Relaxed crystal structures

CsBrCl2 (Pnma), relaxed in r2SCAN+rVV10:
{"group": "Pnma", "cell": {"a": 9.797, "b": 6.274, "c": 8.799}, "sites": [["Cs", "4c", 0.1692, 0.25, 0.0423], ["Br", "4c", 0.1205, 0.25, 0.5585], ["Cl", "4c", 0.3206, 0.25, 0.3835], ["Cl", "4c", 0.4364, 0.25, 0.7703]]}

RbBrCl2 (Pnma), relaxed in r2SCAN+rVV10:
{"group": "Pnma", "cell": {"a": 9.541, "b": 5.98, "c": 8.432}, "sites": [["Rb", "4c", 0.1678, 0.25, 0.0349], ["Br", "4c", 0.1239, 0.25, 0.5517], ["Cl", "4c", 0.3295, 0.25, 0.3682], ["Cl", "4c", 0.4355, 0.25, 0.77]]}

RbInBr2 (Pnma), relaxed in r2SCAN+rVV10:
{"group": "Pnma", "cell": {"a": 12.641, "b": 5.033, "c": 8.801}, "sites": [["Rb", "4c", 0.1557, 0.25, 0.3841], ["In", "4c", 0.1195, 0.25, 0.8705], ["Br", "4c", 0.8921, 0.25, 0.8744], ["Br", "4c", 0.8876, 0.25, 0.355]]}

KInBr2 (Pnma), relaxed in r2SCAN+rVV10:
{"group": "Pnma", "cell": {"a": 12.323, "b": 4.936, "c": 8.633}, "sites": [["K", "4c", 0.1528, 0.25, 0.3812], ["In", "4c", 0.1224, 0.25, 0.8675], ["Br", "4c", 0.8868, 0.25, 0.8697], ["Br", "4c", 0.8874, 0.25, 0.3661]]}

KInBr2 (Pnma), relaxed in r2SCAN+rVV10:
{"group": "Pnma", "cell": {"a": 17.585, "b": 4.66, "c": 6.489}, "sites": [["K", "4c", 0.2991, 0.25, 0.3507], ["In", "4c", 0.0363, 0.25, 0.3188], ["Br", "4c", 0.0775, 0.25, 0.8791], ["Br", "4c", 0.331, 0.25, 0.851]]}

KInBr2 (Cmcm), relaxed in r2SCAN+rVV10:
{"group": "Cmcm", "cell": {"a": 4.547, "b": 25.377, "c": 4.605}, "sites": [["K", "4c", 0, 0.1889, 0.25], ["In", "4c", 0, 0.4469, 0.25], ["Br", "4c", 0, 0.3186, 0.25], ["Br", "4c", 0, 0.066, 0.25]]}

KInBr2 (P21/m), relaxed in r2SCAN+rVV10:
{"group": "P2_1/m", "cell": {"a": 8.882, "b": 4.66, "c": 6.489, "beta": 98.19}, "sites": [["K", "2e", 0.5981, 0.25, 0.7715], ["In", "2e", 0.0727, 0.25, 0.6954], ["Br", "2e", 0.1552, 0.25, 0.1512], ["Br", "2e", 0.662, 0.25, 0.2846]]}

KInBr2 (R-3m), relaxed in r2SCAN+rVV10:
{"group": "R-3m", "cell": {"a": 4.615, "c": 23.009}, "sites": [["K", "3a", 0, 0, 0], ["In", "3b", 0, 0, 0.5], ["Br", "6c", 0, 0, 0.252]]}
